Relaxed point defects in Cu2SiS3 (Cc)

Each is one defect in a periodic cell, named by the atoms that it adds and removes. Nearby atoms may have rearranged, and its site needn't be the most stable one. Unless it was free, the lattice is the bulk crystal's, which may come from another functional.

Co in place of one Si atom (CoCu16S24Si7, charge +1), relaxed in HSE06:
48
Lattice="-5.1343 5.5517 5.9666 -5.1343 -5.5517 5.9666 7.4823 5.5517 5.9733" pbc="T T T"
Cu -1.035 -1.006 2.992
Cu -0.958 2.718 2.964
S -2.065 0.894 3.695
S 1.214 2.679 3.657
Co -5.035 -0.879 5.942
Cu 1.171 2.774 5.926
Cu -1.961 -2.72 5.979
Cu -2.054 0.896 5.995
Si -1.903 4.608 6.099
Si 4.446 4.642 6.079
S 3.368 2.92 6.621
S 0.122 4.65 6.645
S -3.117 -0.955 6.697
S -2.953 2.904 6.694
S 6.44 4.631 6.669
S 0.175 0.851 6.836
Cu -2.952 -0.94 8.922
Cu 3.363 2.841 8.873
Cu 0.198 4.6 8.906
Cu -2.952 2.828 8.973
Si 3.402 6.467 9.049
Si -6.027 0.89 9.071
Si 0.293 0.963 9.082
Si -2.855 6.488 9.075
S -4.011 0.93 9.662
S 2.297 0.965 9.662
S -7.1 2.604 9.663
S -0.755 2.676 9.672
S 2.349 4.69 9.702
S -0.855 6.481 9.666
S 2.388 8.18 9.675
S -7.108 -0.872 9.847
S -0.781 -0.823 9.809
S -3.96 4.741 9.834
Cu -3.959 1 11.939
Cu 2.253 1.072 11.959
Cu -0.687 2.767 11.954
Cu -0.749 6.543 11.978
Cu 2.316 8.217 11.964
Si -3.842 4.641 12.061
S -4.921 2.942 12.635
S 1.436 3.035 12.704
S -1.839 4.635 12.655
S -8.1 0.84 12.822
S -1.759 0.873 12.778
S 1.373 6.289 12.86
Cu -4.918 2.806 14.92
Cu -1.812 4.592 14.955

Co in place of one Si atom (CoCu16S24Si7, atomic moments summing to 1 μB), relaxed in HSE06:
48
Lattice="-5.1343 5.5517 5.9666 -5.1343 -5.5517 5.9666 7.4823 5.5517 5.9733" pbc="T T T"
Cu -1.027 -1 2.999
Cu -1.012 2.708 2.977
S 1.191 2.659 3.632
S -2.076 0.869 3.748
Cu 1.171 2.756 5.906
Co -5.043 -0.901 6.05
Cu -2.023 0.932 6.025
Cu -5.108 2.7 5.987
Si -1.877 4.622 6.069
Si 4.453 4.617 6.106
S 3.344 2.931 6.631
S 0.127 4.639 6.637
S -2.924 -0.954 6.723
S -2.919 2.919 6.69
S 6.447 4.599 6.694
S 0.235 0.84 6.856
Cu -2.937 -0.944 8.949
Cu 3.397 2.83 8.902
Cu 0.2 4.608 8.914
Si -6.045 0.967 9.033
Cu -2.931 2.838 8.973
Si 0.335 0.947 9.092
Si 3.389 6.423 9.07
Si -2.857 6.487 9.062
S -4.017 0.948 9.626
S 2.338 0.94 9.66
S -7.093 2.638 9.746
S -0.728 2.661 9.662
S 2.347 4.698 9.71
S -0.864 6.487 9.653
S 2.406 8.171 9.674
S -7.095 -0.833 9.827
S -0.758 -0.818 9.839
S -3.953 4.742 9.841
Cu -3.924 0.965 11.91
Cu -0.737 2.723 11.935
Cu 2.294 0.989 11.956
Cu -7.057 2.753 12.008
Cu -0.806 6.544 11.968
Si -3.825 4.612 12.074
S -1.821 4.622 12.63
S 1.354 2.838 12.711
S -4.857 2.897 12.653
S -8.094 0.821 12.808
S -1.76 0.838 12.797
S 1.297 6.448 12.887
Cu -4.9 2.812 14.938
Cu -1.792 4.567 14.93

Co in place of one Si atom (CoCu16S24Si7, charge -1, atomic moments summing to 3.6 μB), loosely relaxed in HSE06:
48
Lattice="-5.1343 5.5517 5.9666 -5.1343 -5.5517 5.9666 7.4823 5.5517 5.9733" pbc="T T T"
Cu -1.034 -0.979 3.008
Cu -1.043 2.768 2.992
S 1.202 2.639 3.646
S -2.087 0.898 3.718
Cu 1.174 2.734 5.922
Cu -2.009 0.941 5.994
Cu -5.131 2.701 5.973
Co -5.036 -0.92 6.09
Si -1.879 4.624 6.07
Si 4.442 4.625 6.109
S 3.356 2.933 6.631
S 0.123 4.622 6.633
S -2.908 -0.928 6.735
S -2.93 2.917 6.658
S 6.438 4.599 6.694
S 0.237 0.83 6.846
S -2.971 6.366 6.845
Cu -2.967 2.823 8.942
Cu 3.382 2.834 8.911
Cu 0.203 4.6 8.919
Cu -2.934 -0.949 8.974
Si -6.065 0.995 9.035
Si 3.378 6.419 9.049
Si 0.318 0.958 9.08
Si -2.853 6.488 9.067
S -4.039 0.938 9.624
S -0.762 2.651 9.626
S 2.318 0.941 9.654
S 2.358 4.701 9.719
S -0.859 6.476 9.655
S 2.411 8.179 9.658
S -7.098 -0.811 9.826
S -0.749 -0.819 9.841
S -7.104 2.661 9.767
S -3.952 4.73 9.828
Cu -3.939 0.957 11.908
Cu -0.744 2.726 11.915
Cu 2.29 0.971 11.952
Cu -7.08 2.75 12.034
Cu -0.813 6.539 11.97
Si -3.823 4.606 12.065
S -4.854 2.895 12.65
S -1.827 4.614 12.618
S 1.342 2.824 12.707
S -1.767 0.846 12.777
S 1.296 6.448 12.89
Cu -4.911 2.812 14.937
Cu -1.798 4.579 14.921

Co in place of one Si atom (CoCu16S24Si7, charge -2, atomic moments summing to 2.8 μB), loosely relaxed in HSE06:
48
Lattice="-5.1343 5.5517 5.9666 -5.1343 -5.5517 5.9666 7.4823 5.5517 5.9733" pbc="T T T"
Cu -1.036 -0.974 3.016
S -2.08 0.926 3.693
S 1.189 2.637 3.682
Cu -1.976 0.931 6.001
Cu -5.125 2.694 5.969
Cu 1.163 2.728 5.952
Co -4.994 -0.914 6.058
Si -1.905 4.622 6.079
Si 4.452 4.633 6.105
S 3.361 2.94 6.628
S 0.103 4.621 6.638
S -2.926 2.901 6.657
S 6.446 4.597 6.687
S -2.888 -0.943 6.756
S 0.235 0.824 6.854
Cu -6.172 -2.74 8.941
Cu -2.976 2.814 8.939
Cu 3.376 2.829 8.91
Cu 0.196 4.6 8.923
Cu -2.941 -0.961 8.981
Si -6.064 0.997 9.026
Si 3.411 6.422 9.036
Si 0.315 0.94 9.08
Si -2.873 6.502 9.077
S -4.056 0.937 9.639
S -0.762 2.638 9.617
S 2.408 8.167 9.648
S 2.315 0.933 9.652
S 2.36 4.713 9.695
S -0.87 6.478 9.654
S -7.105 -0.801 9.84
S -0.773 -0.818 9.849
S -7.105 2.654 9.751
S -3.951 4.727 9.837
Cu -3.958 0.95 11.913
Cu -0.743 2.709 11.917
Cu 2.296 0.987 11.967
Cu -7.063 2.738 12.018
Cu -0.804 6.543 11.974
Si -3.825 4.608 12.071
S -1.821 4.61 12.608
S -4.847 2.897 12.659
S 1.345 2.852 12.694
S -8.107 0.831 12.82
S -1.78 0.841 12.763
S 1.307 6.435 12.88
Cu -4.921 2.822 14.948
Cu -1.798 4.569 14.914

Co in place of one Si atom (CoCu16S24Si7, charge -3, atomic moments summing to 3.3 μB), relaxed in HSE06:
48
Lattice="-5.1343 5.5517 5.9666 -5.1343 -5.5517 5.9666 7.4823 5.5517 5.9733" pbc="T T T"
Cu -0.996 -0.944 2.953
S -2.073 0.904 3.693
S 1.19 2.566 3.693
Cu -5.138 -4.562 6.034
Cu -1.93 0.9 6.016
Cu -5.126 2.691 5.983
Cu 1.139 2.671 5.971
Si -1.88 4.644 6.04
Co -5.004 -0.923 6.072
Si 4.428 4.619 6.102
S -2.898 2.898 6.538
S 3.349 2.926 6.639
S 0.118 4.611 6.635
S 6.428 4.599 6.641
S -2.898 -0.957 6.748
S 0.202 0.85 7.027
Cu -2.872 2.716 8.811
Cu 3.377 2.827 8.926
Cu 0.178 4.62 8.931
Cu -6.158 -2.745 8.968
Cu -2.979 -1.021 8.981
Si -6.044 1 9.014
Si -2.903 6.422 8.985
Cu 0.172 8.39 9.02
Si 3.409 6.423 9.06
Si 0.279 1.025 9.178
S -3.899 4.633 9.493
S -4.034 0.928 9.622
S -0.911 6.481 9.645
S 2.301 0.961 9.708
S -7.077 2.678 9.697
S 2.351 4.714 9.709
S 2.387 8.156 9.665
S -7.099 -0.795 9.81
S -0.789 2.714 9.756
S -0.806 -0.78 9.876
Cu -3.965 0.965 11.907
Cu -6.968 2.792 11.966
Cu -0.775 2.753 12.046
Cu -0.838 6.51 11.969
Si -3.881 4.679 12.057
S -8.041 0.888 12.724
S 1.355 2.845 12.718
S -4.82 2.895 12.715
S -1.861 4.635 12.692
S -1.785 0.829 12.794
S 1.299 6.437 12.873
Cu -1.83 4.58 14.976
